Relaxed structures from a DFT study of these cases:
- WCl5 adsorbed on a full inhibitor layer of acetic acid (bound by AcOH + OH* → C2H3O2* + H2O; 3.4 per nm²) on amorphous SiO2 with 4.1 OH per nm²
- the reaction [C2H3O2]* + WCl5 → Cl* + [C2H3O2]WCl4 at a full inhibitor layer of acetic acid (bound by AcOH + OH* → C2H3O2* + H2O; 3.4 per nm²) on amorphous SiO2 with 4.1 OH per nm²
- the reaction O-H* + WCl5 → O-WCl4* + HCl at a full inhibitor layer of acetic acid (bound by AcOH + OH* → C2H3O2* + H2O; 3.4 per nm²) on amorphous SiO2 with 4.1 OH per nm²
- WCl5 adsorbed on a full inhibitor layer of acetic acid (bound by AcOH + OH* → C2H3O2* + H2O; 3.4 per nm²), less one molecule per cell, on amorphous SiO2 with 4.1 OH per nm²
- the reaction O-H* + WCl5 → O-WCl4* + HCl at a full inhibitor layer of acetic acid (bound by AcOH + OH* → C2H3O2* + H2O; 3.4 per nm²), less one molecule per cell, on amorphous SiO2 with 4.1 OH per nm²
- the reaction [C2H3O2]* + WCl5 → Cl* + [C2H3O2]WCl4 at a full inhibitor layer of acetic acid (bound by AcOH + OH* → C2H3O2* + H2O; 3.4 per nm²), less one molecule per cell, on amorphous SiO2 with 4.1 OH per nm²

They can include metastable forms and reference structures, such as a clean host or a free molecule. Learned potentials proposed many of the starting structures, and made any amorphous part.

A slab (C8ClH19O63Si29), relaxed in r2SCAN+rVV10 with the first 34 atoms held:
120
Lattice="12.0481 0 0 -0.1842 12.0409 0 0 0 27.5" pbc="T T F"
H 6.495 8.504 6
H 1.397 2.37 6.221
H 5.891 4.253 6.189
H 11.44 11.547 6.235
O 0.269 11.591 6.618
O 0.771 2.226 6.933
O 8.161 3.645 7.092
H 10.633 4.226 7.212
Si 6.606 3.958 7.436
Si 6.571 8.685 7.449
Si 0.771 0.764 7.654
O 7.192 10.182 7.743
H 2.94 4.14 7.884
Si 9.444 3.98 8.027
O 5.941 2.668 8.148
O 7.549 7.546 8.092
O 5.076 8.57 8.086
O 2.237 0.405 8.21
O 6.488 5.182 8.481
O 9.145 0.083 8.704
O 11.695 0.874 8.784
O 9.067 5.368 8.81
O 3.884 10.753 8.875
O 9.703 2.679 8.951
Si 7.654 6.183 8.968
Si 7.948 10.878 9
Si 3.326 0.06 9.347
Si 10.2 1.178 9.301
Si 4.285 9.267 9.312
O 8.806 9.659 9.647
O 2.968 8.441 9.835
O 6.863 11.426 10.101
O 5.329 9.28 10.562
O 2.308 11.819 10.685
Si 3 4.297 9.328
O 2.99 5.891 9.474
O 4.472 1.164 9.661
Si 5.351 2.522 9.656
O 4.372 3.751 9.986
O 1.793 3.573 10.133
O 7.31 6.459 10.518
Si 2.842 7.025 10.585
O 6.539 2.65 10.764
O 10.333 1.103 10.909
Si 9.205 9.479 11.213
O 1.409 6.79 11.311
O 10.694 9.996 11.48
O 11.742 3.28 11.568
O 4.135 7.036 11.58
Si 1.316 3.31 11.663
O 9.009 7.97 11.736
Si 7.11 11.486 11.71
O 9.045 3.181 11.767
Si 10.46 2.375 11.92
Si 4.973 8.399 11.924
Si 7.595 2.473 11.97
Si 7.669 7.084 11.955
Si 2.004 0.29 12.135
O 7.895 0.888 12.077
O 8.205 10.387 12.09
O 1.97 1.921 12.212
O 0.313 11.816 12.304
O 6.413 7.957 12.52
O 1.747 4.571 12.611
O 5.885 11.247 12.746
Si 1.219 6.103 12.784
Si 11.425 10.615 12.779
O 4.001 9.244 12.896
O 8.003 5.926 13.022
O 2.765 11.598 13.226
O 10.732 1.838 13.42
O 11.751 6.073 13.4
O 0.227 9.374 13.365
O 7.059 2.874 13.454
O 1.953 7.225 13.716
O 10.344 11.257 13.838
Si 3.354 10.282 13.962
Si 10.227 0.703 14.431
Si 1.152 8.492 14.359
Si 5.89 11.371 14.381
Si 8.541 5.743 14.526
O 9.156 4.264 14.67
O 6.123 0.874 14.793
O 8.697 1.069 14.793
Si 7.327 1.938 14.756
Si 11.288 6.526 14.899
O 9.706 6.839 14.866
O 2.275 9.509 14.903
O 7.172 10.493 14.944
O 4.533 10.746 14.956
O 0.979 0.302 15.228
O 0.09 7.823 15.405
O 1.55 4.9 15.502
H 9.359 3.941 15.577
H 9.512 9.749 15.713
Cl 7.017 6.111 15.832
O 10.946 0.757 15.927
O 11.465 5.327 16.033
C 0.182 0.375 16.128
O 7.168 2.777 16.155
C 0.589 4.664 16.188
C 7.62 10.581 16.225
H 8.38 8.615 16.406
C 8.748 9.64 16.482
O 7.135 11.338 17.028
O 9.151 3.188 17.112
C 7.985 2.87 17.217
H 11.661 3.061 17.184
H 1.414 3.034 17.264
C 0.522 3.654 17.284
H 9.156 9.815 17.474
C 0.458 0.035 17.556
H 1.345 12.001 17.719
H 11.859 11.108 17.768
H 0.002 0.763 18.225
H 0.453 4.176 18.241
H 7.009 1.507 18.476
C 7.297 2.561 18.499
H 6.379 3.146 18.568
H 7.951 2.76 19.342

A molecule (C2Cl4H3O2W, net moment 1 μB), relaxed in r2SCAN+rVV10:
12
C2Cl4H3O2W
C -0.908 -0.623 -1.939
C -0.319 -0.22 -0.647
O 0.868 -0.536 -0.302
O -0.94 0.485 0.214
H -1.974 -0.416 -1.951
H -0.714 -1.68 -2.115
H -0.417 -0.061 -2.737
W 0.707 0.488 1.525
Cl 1.455 2.379 0.415
Cl -0.415 1.733 3.012
Cl -0.139 -1.468 2.432
Cl 2.798 -0.081 2.091

A slab (C8Cl5H20O64Si29W, net moment 1 μB), relaxed in r2SCAN+rVV10 with the first 34 atoms held:
127
Lattice="12.0481 0 0 -0.1842 12.0409 0 0 0 27.5" pbc="T T F"
H 6.495 8.504 6
H 1.397 2.37 6.221
H 5.891 4.253 6.189
H 11.44 11.547 6.235
O 0.269 11.591 6.618
O 0.771 2.226 6.933
O 8.161 3.645 7.092
H 10.633 4.226 7.212
Si 6.606 3.958 7.436
Si 6.571 8.685 7.449
Si 0.771 0.764 7.654
O 7.192 10.182 7.743
H 2.94 4.14 7.884
Si 9.444 3.98 8.027
O 5.941 2.668 8.148
O 7.549 7.546 8.092
O 5.076 8.57 8.086
O 2.237 0.405 8.21
O 6.488 5.182 8.481
O 9.145 0.083 8.704
O 11.695 0.874 8.784
O 9.067 5.368 8.81
O 3.884 10.753 8.875
O 9.703 2.679 8.951
Si 7.654 6.183 8.968
Si 7.948 10.878 9
Si 3.326 0.06 9.347
Si 10.2 1.178 9.301
Si 4.285 9.267 9.312
O 8.806 9.659 9.647
O 2.968 8.441 9.835
O 6.863 11.426 10.101
O 5.329 9.28 10.562
O 2.308 11.819 10.685
Si 3.001 4.296 9.328
O 2.995 5.891 9.464
O 4.47 1.165 9.662
Si 5.353 2.522 9.659
O 4.372 3.75 9.986
O 1.794 3.574 10.136
O 7.329 6.45 10.524
Si 2.838 7.021 10.577
O 6.531 2.646 10.777
O 10.342 1.106 10.906
Si 9.194 9.485 11.22
O 1.403 6.775 11.294
O 10.674 10.024 11.503
O 11.74 3.28 11.574
O 4.126 7.03 11.58
Si 1.312 3.31 11.664
O 9.015 7.974 11.746
Si 7.109 11.502 11.705
O 9.04 3.186 11.765
Si 10.454 2.372 11.926
Si 4.972 8.39 11.914
Si 7.597 2.467 11.979
Si 7.678 7.081 11.963
Si 2.01 0.286 12.136
O 7.927 0.89 12.056
O 8.171 10.373 12.093
O 1.968 1.917 12.214
O 0.329 11.807 12.36
O 6.41 7.949 12.495
O 1.753 4.568 12.616
O 5.859 11.334 12.73
Si 1.22 6.103 12.773
Si 11.412 10.612 12.814
O 4.001 9.252 12.876
O 8.001 5.933 13.044
O 2.758 11.61 13.257
O 10.724 1.825 13.414
O 11.758 6.06 13.397
O 0.201 9.353 13.383
O 7.047 2.839 13.468
O 1.957 7.234 13.691
O 10.374 11.268 13.888
Si 3.358 10.269 13.958
Si 1.144 8.476 14.368
Si 5.873 11.405 14.362
Si 10.251 0.716 14.484
Si 8.573 5.665 14.522
O 9.226 4.187 14.557
O 8.685 1.037 14.778
Si 7.349 1.936 14.79
O 7.237 10.548 14.806
O 6.14 0.868 14.898
Si 11.319 6.467 14.919
O 9.727 6.74 14.939
O 2.27 9.506 14.892
O 4.548 10.733 14.939
O 6.726 7.809 15.32
H 9.217 9.161 15.346
H 9.645 3.903 15.384
O 0.105 7.775 15.416
O 1.683 5.05 15.558
O 7.328 5.676 15.613
H 4.58 5.755 15.711
C 6.459 6.715 15.751
O 11.036 0.836 15.893
O 11.542 5.217 15.992
C 7.546 10.242 16.043
O 7.209 2.815 16.177
C 0.725 4.668 16.185
C 8.877 9.643 16.256
C 5.188 6.325 16.421
H 10.599 1.437 16.513
H 9.572 10.45 16.515
H 0.552 2.628 16.643
H 4.646 7.215 16.728
O 6.738 10.536 16.936
O 9.289 2.896 17.023
H 8.845 8.949 17.091
C 8.09 3.077 17.151
C 0.726 3.563 17.183
H 5.383 5.678 17.274
H 1.703 3.497 17.654
H 11.982 3.683 17.918
Cl 4.259 9.669 18.237
H 7.548 4.757 18.275
C 7.471 3.67 18.368
H 6.424 3.396 18.458
Cl 5.776 0.511 18.877
Cl 7.022 8.107 18.885
W 6.306 10.344 19.001
H 8.032 3.367 19.248
Cl 8.49 11.028 19.286
Cl 5.901 10.207 21.213

A slab (C8Cl5H20O64Si29W, net moment 1 μB), relaxed in r2SCAN+rVV10 with the first 34 atoms held:
127
Lattice="12.0481 0 0 -0.1842 12.0409 0 0 0 27.5" pbc="T T F"
H 6.495 8.504 6
H 1.397 2.37 6.221
H 5.891 4.253 6.189
H 11.44 11.547 6.235
O 0.269 11.591 6.618
O 0.771 2.226 6.933
O 8.161 3.645 7.092
H 10.633 4.226 7.212
Si 6.606 3.958 7.436
Si 6.571 8.685 7.449
Si 0.771 0.764 7.654
O 7.192 10.182 7.743
H 2.94 4.14 7.884
Si 9.444 3.98 8.027
O 5.941 2.668 8.148
O 7.549 7.546 8.092
O 5.076 8.57 8.086
O 2.237 0.405 8.21
O 6.488 5.182 8.481
O 9.145 0.083 8.704
O 11.695 0.874 8.784
O 9.067 5.368 8.81
O 3.884 10.753 8.875
O 9.703 2.679 8.951
Si 7.654 6.183 8.968
Si 7.948 10.878 9
Si 3.326 0.06 9.347
Si 10.2 1.178 9.301
Si 4.285 9.267 9.312
O 8.806 9.659 9.647
O 2.968 8.441 9.835
O 6.863 11.426 10.101
O 5.329 9.28 10.562
O 2.308 11.819 10.685
Si 2.998 4.298 9.329
O 2.984 5.891 9.489
O 4.47 1.166 9.662
Si 5.35 2.523 9.655
O 4.37 3.752 9.987
O 1.791 3.565 10.124
O 7.306 6.467 10.517
Si 2.83 7.029 10.594
O 6.536 2.658 10.763
O 10.334 1.099 10.906
Si 9.211 9.49 11.215
O 1.399 6.801 11.322
O 11.735 3.28 11.55
O 10.692 10.022 11.494
O 4.129 7.045 11.59
Si 1.306 3.313 11.653
O 9.015 7.976 11.735
Si 7.106 11.48 11.713
O 9.043 3.177 11.764
Si 10.459 2.368 11.921
Si 7.674 7.097 11.947
Si 4.968 8.414 11.923
Si 7.598 2.46 11.962
Si 2.01 0.294 12.136
O 7.896 0.881 12.054
O 8.199 10.378 12.094
O 1.97 1.926 12.209
O 0.327 11.82 12.354
O 6.406 7.954 12.524
O 1.738 4.579 12.595
Si 1.197 6.107 12.794
Si 11.419 10.619 12.809
O 5.888 11.241 12.756
O 3.991 9.254 12.892
O 7.997 5.932 13.013
O 2.756 11.618 13.256
O 10.744 1.834 13.407
O 7.045 2.85 13.444
O 11.724 6.08 13.398
O 0.215 9.362 13.368
H 5.014 6.171 13.749
O 1.942 7.226 13.723
H 5.819 4.607 13.779
O 10.378 11.274 13.883
Si 3.352 10.285 13.974
C 5.234 5.303 14.374
Si 1.135 8.487 14.378
Si 5.901 11.36 14.399
Si 10.261 0.727 14.478
Si 8.531 5.709 14.511
O 9.118 4.226 14.649
O 8.693 1.064 14.734
H 4.285 4.869 14.685
O 6.111 0.87 14.798
Si 7.329 1.916 14.755
Si 11.278 6.499 14.919
O 9.681 6.78 14.921
O 2.259 9.519 14.899
O 7.168 10.478 14.966
O 4.536 10.739 14.959
O 1.575 4.924 15.399
O 0.067 7.808 15.408
H 9.383 3.877 15.529
C 5.967 5.773 15.574
O 7.266 6.003 15.563
H 9.535 9.638 15.743
O 11.057 0.842 15.876
O 11.506 5.286 16.024
O 7.199 2.787 16.147
C 0.672 4.687 16.165
C 7.721 10.627 16.212
H 8.287 8.598 16.411
H 10.675 1.457 16.515
C 8.744 9.584 16.493
O 5.331 5.994 16.605
H 0.812 2.722 16.902
O 7.401 11.526 16.945
O 9.259 2.964 17.004
C 8.07 2.765 17.186
C 0.746 3.735 17.308
H 9.152 9.726 17.489
Cl 2.845 7.075 17.843
Cl 5.619 8.769 17.785
H 1.669 3.924 17.857
H 11.929 3.812 17.961
H 7.081 1.457 18.472
C 7.433 2.492 18.49
W 4.999 6.667 18.54
H 6.556 3.13 18.615
Cl 7.214 6.112 18.895
Cl 4.335 4.492 19.071
H 8.141 2.64 19.299
Cl 4.708 7.4 20.655

A slab (C8Cl5H20O64Si29W, net moment 1 μB), relaxed in r2SCAN+rVV10 with the first 34 atoms held:
127
Lattice="12.0481 0 0 -0.1842 12.0409 0 0 0 27.5" pbc="T T F"
H 6.495 8.504 6
H 1.397 2.37 6.221
H 5.891 4.253 6.189
H 11.44 11.547 6.235
O 0.269 11.591 6.618
O 0.771 2.226 6.933
O 8.161 3.645 7.092
H 10.633 4.226 7.212
Si 6.606 3.958 7.436
Si 6.571 8.685 7.449
Si 0.771 0.764 7.654
O 7.192 10.182 7.743
H 2.94 4.14 7.884
Si 9.444 3.98 8.027
O 5.941 2.668 8.148
O 7.549 7.546 8.092
O 5.076 8.57 8.086
O 2.237 0.405 8.21
O 6.488 5.182 8.481
O 9.145 0.083 8.704
O 11.695 0.874 8.784
O 9.067 5.368 8.81
O 3.884 10.753 8.875
O 9.703 2.679 8.951
Si 7.654 6.183 8.968
Si 7.948 10.878 9
Si 3.326 0.06 9.347
Si 10.2 1.178 9.301
Si 4.285 9.267 9.312
O 8.806 9.659 9.647
O 2.968 8.441 9.835
O 6.863 11.426 10.101
O 5.329 9.28 10.562
O 2.308 11.819 10.685
Si 3.001 4.296 9.328
O 2.996 5.891 9.464
O 4.47 1.165 9.662
Si 5.353 2.522 9.659
O 4.372 3.75 9.985
O 1.794 3.575 10.137
O 7.327 6.451 10.523
Si 2.839 7.021 10.577
O 6.53 2.646 10.781
O 10.342 1.106 10.905
Si 9.192 9.485 11.22
O 1.404 6.775 11.295
O 10.674 10.021 11.502
O 11.739 3.28 11.574
O 4.126 7.031 11.58
Si 1.311 3.31 11.664
O 9.013 7.973 11.746
Si 7.109 11.503 11.705
O 9.04 3.185 11.765
Si 10.454 2.371 11.926
Si 4.972 8.391 11.915
Si 7.598 2.467 11.981
Si 7.676 7.081 11.962
Si 2.008 0.286 12.136
O 7.928 0.889 12.055
O 8.17 10.373 12.093
O 1.967 1.917 12.214
O 0.328 11.806 12.356
O 6.41 7.95 12.496
O 1.752 4.567 12.617
O 5.857 11.338 12.729
Si 1.22 6.102 12.773
Si 11.414 10.609 12.811
O 4.001 9.254 12.877
O 7.997 5.931 13.042
O 2.755 11.61 13.257
O 10.724 1.823 13.413
O 11.757 6.062 13.395
O 0.206 9.351 13.377
O 7.053 2.837 13.473
O 1.958 7.231 13.693
O 10.377 11.263 13.886
Si 3.357 10.271 13.959
Si 1.145 8.475 14.367
Si 5.873 11.406 14.362
Si 10.257 0.711 14.483
Si 8.572 5.665 14.518
O 9.229 4.188 14.552
O 8.69 1.027 14.778
Si 7.357 1.933 14.795
O 7.234 10.541 14.799
O 6.145 0.867 14.902
Si 11.316 6.47 14.915
O 9.724 6.742 14.934
O 2.27 9.506 14.893
O 4.546 10.737 14.939
O 6.722 7.805 15.326
H 9.216 9.16 15.337
H 9.676 3.918 15.369
O 0.103 7.776 15.414
O 1.677 5.048 15.567
O 7.329 5.672 15.61
H 4.58 5.746 15.714
C 6.457 6.709 15.753
O 11.047 0.831 15.888
O 11.534 5.219 15.989
C 7.544 10.237 16.036
O 7.229 2.809 16.183
C 0.717 4.671 16.192
C 8.877 9.642 16.247
C 5.189 6.314 16.425
H 10.613 1.435 16.508
H 9.57 10.45 16.505
H 0.593 2.629 16.664
H 4.646 7.201 16.737
O 6.734 10.529 16.928
O 9.314 2.873 17.019
H 8.848 8.948 17.083
C 8.118 3.063 17.154
C 0.713 3.575 17.201
H 5.385 5.663 17.275
H 1.674 3.547 17.708
H 11.939 3.676 17.905
H 7.459 4.74 18.219
Cl 4.275 9.637 18.259
C 7.507 3.658 18.373
H 6.499 3.285 18.531
Cl 5.751 0.503 18.847
Cl 7.063 8.122 18.901
W 6.319 10.35 18.999
H 8.139 3.462 19.235
Cl 8.497 11.067 19.255
Cl 5.937 10.24 21.217

A slab (C8H20O64Si29), relaxed in r2SCAN+rVV10 with the first 34 atoms held:
121
Lattice="12.0481 0 0 -0.1842 12.0409 0 0 0 27.5" pbc="T T F"
H 6.495 8.504 6
H 1.397 2.37 6.221
H 5.891 4.253 6.189
H 11.44 11.547 6.235
O 0.269 11.591 6.618
O 0.771 2.226 6.933
O 8.161 3.645 7.092
H 10.633 4.226 7.212
Si 6.606 3.958 7.436
Si 6.571 8.685 7.449
Si 0.771 0.764 7.654
O 7.192 10.182 7.743
H 2.94 4.14 7.884
Si 9.444 3.98 8.027
O 5.941 2.668 8.148
O 7.549 7.546 8.092
O 5.076 8.57 8.086
O 2.237 0.405 8.21
O 6.488 5.182 8.481
O 9.145 0.083 8.704
O 11.695 0.874 8.784
O 9.067 5.368 8.81
O 3.884 10.753 8.875
O 9.703 2.679 8.951
Si 7.654 6.183 8.968
Si 7.948 10.878 9
Si 3.326 0.06 9.347
Si 10.2 1.178 9.301
Si 4.285 9.267 9.312
O 8.806 9.659 9.647
O 2.968 8.441 9.835
O 6.863 11.426 10.101
O 5.329 9.28 10.562
O 2.308 11.819 10.685
Si 3.003 4.298 9.327
O 3.013 5.893 9.465
O 4.472 1.164 9.662
Si 5.353 2.521 9.656
O 4.369 3.746 9.988
O 1.791 3.583 10.134
O 7.311 6.464 10.517
Si 2.848 7.023 10.577
O 6.54 2.665 10.759
O 10.34 1.101 10.906
Si 9.199 9.494 11.218
O 1.408 6.774 11.284
O 10.682 10.025 11.5
O 11.743 3.277 11.572
O 4.132 7.039 11.587
Si 1.314 3.31 11.661
O 9.014 7.979 11.737
Si 7.1 11.496 11.713
O 9.049 3.184 11.761
Si 10.458 2.366 11.926
Si 7.677 7.09 11.949
Si 4.974 8.404 11.926
Si 7.598 2.477 11.964
Si 2.007 0.286 12.136
O 7.897 0.897 12.051
O 8.186 10.386 12.094
O 1.972 1.92 12.21
O 0.323 11.816 12.358
O 6.411 7.947 12.52
O 1.754 4.569 12.615
O 5.869 11.284 12.747
Si 1.218 6.105 12.761
Si 11.41 10.618 12.815
O 4.002 9.255 12.892
O 8.003 5.926 13.012
O 2.747 11.608 13.256
O 10.729 1.827 13.416
O 7.046 2.884 13.442
O 11.752 6.064 13.373
O 0.199 9.357 13.381
O 1.952 7.232 13.686
H 5.416 5.262 13.777
O 10.371 11.271 13.891
Si 3.359 10.28 13.972
Si 1.144 8.48 14.363
Si 5.884 11.395 14.39
Si 10.228 0.72 14.481
Si 8.537 5.704 14.514
O 9.158 4.213 14.623
O 8.66 1.054 14.731
Si 7.321 1.945 14.75
H 4.092 6.056 14.685
O 6.096 0.904 14.807
C 5.063 5.575 14.762
Si 11.304 6.482 14.887
O 9.718 6.764 14.896
O 2.264 9.508 14.894
O 7.162 10.504 14.915
O 4.524 10.769 14.96
H 9.703 4.014 15.395
H 4.984 4.668 15.366
C 6.052 6.499 15.389
O 0.104 7.77 15.405
O 1.645 5.025 15.55
O 7.307 5.93 15.556
H 9.409 9.555 15.697
O 5.841 7.606 15.785
O 10.98 0.86 15.905
O 11.499 5.216 15.954
O 7.159 2.836 16.13
C 0.674 4.649 16.158
C 7.598 10.546 16.21
H 8.169 8.537 16.415
H 10.478 1.411 16.524
C 8.643 9.519 16.472
H 0.414 2.614 16.602
O 7.159 11.339 17.003
O 9.19 2.81 17.1
C 0.643 3.535 17.146
C 7.999 3.047 17.151
H 9.078 9.672 17.455
H 1.623 3.424 17.601
H 11.915 3.683 17.893
H 6.911 4.619 18.041
C 7.307 3.643 18.329
H 6.46 3.017 18.61
H 7.999 3.75 19.158

A slab (C8H20O64Si29), relaxed in r2SCAN+rVV10 with the first 34 atoms held:
121
Lattice="12.0481 0 0 -0.1842 12.0409 0 0 0 27.5" pbc="T T F"
H 6.495 8.504 6
H 1.397 2.37 6.221
H 5.891 4.253 6.189
H 11.44 11.547 6.235
O 0.269 11.591 6.618
O 0.771 2.226 6.933
O 8.161 3.645 7.092
H 10.633 4.226 7.212
Si 6.606 3.958 7.436
Si 6.571 8.685 7.449
Si 0.771 0.764 7.654
O 7.192 10.182 7.743
H 2.94 4.14 7.884
Si 9.444 3.98 8.027
O 5.941 2.668 8.148
O 7.549 7.546 8.092
O 5.076 8.57 8.086
O 2.237 0.405 8.21
O 6.488 5.182 8.481
O 9.145 0.083 8.704
O 11.695 0.874 8.784
O 9.067 5.368 8.81
O 3.884 10.753 8.875
O 9.703 2.679 8.951
Si 7.654 6.183 8.968
Si 7.948 10.878 9
Si 3.326 0.06 9.347
Si 10.2 1.178 9.301
Si 4.285 9.267 9.312
O 8.806 9.659 9.647
O 2.968 8.441 9.835
O 6.863 11.426 10.101
O 5.329 9.28 10.562
O 2.308 11.819 10.685
Si 2.998 4.297 9.327
O 2.995 5.891 9.473
O 4.471 1.165 9.662
Si 5.35 2.523 9.655
O 4.368 3.749 9.986
O 1.789 3.569 10.126
O 7.314 6.46 10.522
Si 2.842 7.024 10.584
O 6.537 2.663 10.76
O 10.338 1.1 10.905
Si 9.203 9.484 11.217
O 1.41 6.787 11.306
O 10.689 10.011 11.492
O 11.741 3.279 11.566
O 4.134 7.039 11.584
Si 1.312 3.311 11.657
O 9.007 7.974 11.743
Si 7.107 11.489 11.711
O 9.046 3.181 11.755
Si 10.459 2.368 11.923
Si 4.971 8.406 11.92
Si 7.598 2.474 11.96
Si 7.669 7.086 11.962
Si 2.006 0.291 12.133
O 7.894 0.893 12.054
O 8.199 10.386 12.094
O 1.969 1.921 12.209
O 0.325 11.813 12.352
O 6.408 7.962 12.522
O 1.761 4.569 12.6
Si 1.227 6.101 12.78
Si 11.42 10.607 12.804
O 5.883 11.26 12.752
O 3.997 9.255 12.889
O 7.971 5.937 13.048
O 2.753 11.618 13.254
O 10.733 1.818 13.406
O 7.049 2.869 13.443
O 11.761 6.066 13.388
O 0.226 9.353 13.358
O 1.968 7.225 13.707
O 10.378 11.254 13.882
Si 3.355 10.286 13.965
H 5.591 4.806 14.099
H 5.17 6.494 14.313
Si 1.153 8.48 14.361
Si 5.893 11.379 14.391
Si 10.253 0.707 14.473
Si 8.557 5.705 14.532
O 9.206 4.228 14.574
O 8.683 1.04 14.736
Si 7.337 1.925 14.742
O 6.112 0.885 14.804
C 5.213 5.53 14.823
Si 11.302 6.497 14.897
O 9.72 6.798 14.877
O 2.269 9.515 14.895
O 7.155 10.482 14.952
O 4.532 10.749 14.957
H 4.218 5.251 15.161
H 9.49 3.882 15.44
O 0.103 7.793 15.403
O 1.599 4.939 15.452
O 7.441 5.943 15.697
H 9.442 9.568 15.71
O 11.045 0.821 15.875
O 11.506 5.273 16.005
C 6.135 5.64 15.993
O 7.213 2.808 16.126
C 0.655 4.651 16.147
C 7.648 10.581 16.224
H 10.661 1.455 16.493
H 8.222 8.556 16.453
C 8.683 9.545 16.493
H 1.076 2.691 16.802
O 9.276 2.924 16.993
O 7.262 11.422 16.994
O 5.818 5.531 17.143
C 8.07 2.874 17.162
C 0.669 3.613 17.217
H 9.13 9.709 17.469
H 11.729 3.447 17.636
H 1.351 3.943 18.002
C 7.384 2.917 18.475
H 6.703 3.771 18.478
H 6.782 2.013 18.581
H 8.109 2.994 19.279

A slab (C8Cl4H19O64Si29W, net moment 1 μB), relaxed in r2SCAN+rVV10 with the first 34 atoms held:
125
Lattice="12.0481 0 0 -0.1842 12.0409 0 0 0 27.5" pbc="T T F"
H 6.495 8.504 6
H 1.397 2.37 6.221
H 5.891 4.253 6.189
H 11.44 11.547 6.235
O 0.269 11.591 6.618
O 0.771 2.226 6.933
O 8.161 3.645 7.092
H 10.633 4.226 7.212
Si 6.606 3.958 7.436
Si 6.571 8.685 7.449
Si 0.771 0.764 7.654
O 7.192 10.182 7.743
H 2.94 4.14 7.884
Si 9.444 3.98 8.027
O 5.941 2.668 8.148
O 7.549 7.546 8.092
O 5.076 8.57 8.086
O 2.237 0.405 8.21
O 6.488 5.182 8.481
O 9.145 0.083 8.704
O 11.695 0.874 8.784
O 9.067 5.368 8.81
O 3.884 10.753 8.875
O 9.703 2.679 8.951
Si 7.654 6.183 8.968
Si 7.948 10.878 9
Si 3.326 0.06 9.347
Si 10.2 1.178 9.301
Si 4.285 9.267 9.312
O 8.806 9.659 9.647
O 2.968 8.441 9.835
O 6.863 11.426 10.101
O 5.329 9.28 10.562
O 2.308 11.819 10.685
Si 3.008 4.301 9.328
O 3.021 5.896 9.465
O 4.472 1.162 9.662
Si 5.355 2.518 9.657
O 4.374 3.745 9.989
O 1.796 3.591 10.137
O 7.312 6.463 10.519
Si 2.849 7.022 10.581
O 6.544 2.645 10.762
O 10.343 1.103 10.905
Si 9.199 9.482 11.217
O 1.415 6.766 11.295
O 10.682 10.024 11.483
O 11.75 3.278 11.572
O 4.136 7.041 11.587
Si 1.321 3.317 11.665
O 9.013 7.97 11.74
Si 7.108 11.49 11.712
O 9.053 3.181 11.754
Si 10.465 2.37 11.924
Si 4.978 8.404 11.921
Si 7.608 2.468 11.963
Si 7.673 7.082 11.96
Si 2.006 0.296 12.131
O 7.912 0.886 12.066
O 8.186 10.374 12.094
O 1.985 1.926 12.206
O 0.316 11.837 12.358
O 6.414 7.96 12.522
O 1.765 4.567 12.624
O 5.879 11.276 12.749
Si 1.225 6.099 12.778
Si 11.41 10.625 12.793
O 4.011 9.258 12.892
O 7.972 5.924 13.033
O 2.753 11.616 13.245
O 0.235 9.38 13.337
O 10.732 1.823 13.412
O 7.064 2.87 13.443
O 11.76 6.065 13.384
O 1.964 7.236 13.689
O 10.348 11.261 13.864
Si 3.363 10.291 13.96
H 5.579 4.816 14.086
H 5.127 6.491 14.343
Si 1.153 8.496 14.336
Si 5.892 11.394 14.388
Si 10.242 0.715 14.47
Si 8.552 5.711 14.525
O 9.225 4.25 14.607
O 6.12 0.896 14.806
O 8.697 1.071 14.794
Si 7.338 1.947 14.762
C 5.198 5.516 14.832
O 9.706 6.824 14.843
Si 11.284 6.518 14.881
O 2.275 9.517 14.883
O 7.145 10.487 14.948
O 4.529 10.77 14.956
H 4.213 5.211 15.177
O 0.092 7.819 15.368
H 9.407 3.916 15.517
O 1.637 5.063 15.583
O 7.426 5.972 15.675
Cl 1.752 1.624 15.804
H 9.325 9.391 15.786
O 11.046 0.843 15.861
C 6.136 5.616 15.989
O 7.183 2.847 16.117
O 11.521 5.382 16.063
C 7.597 10.538 16.239
C 0.728 4.97 16.371
H 7.994 8.468 16.45
C 8.53 9.416 16.532
Cl -0.074 10.409 17.005
O 7.255 11.403 17.004
O 9.157 3.288 17.077
O 5.846 5.46 17.14
W 0.328 0.579 17.209
C 7.995 2.965 17.194
H 8.943 9.524 17.531
C 0.831 4.459 17.768
H 1.725 3.854 17.889
H 11.975 3.92 18.046
H 6.911 1.66 18.436
H 0.902 5.327 18.429
C 7.298 2.682 18.472
H 6.446 3.359 18.556
Cl 2.103 0.265 18.658
Cl 11.066 1.392 18.811
H 7.975 2.811 19.311
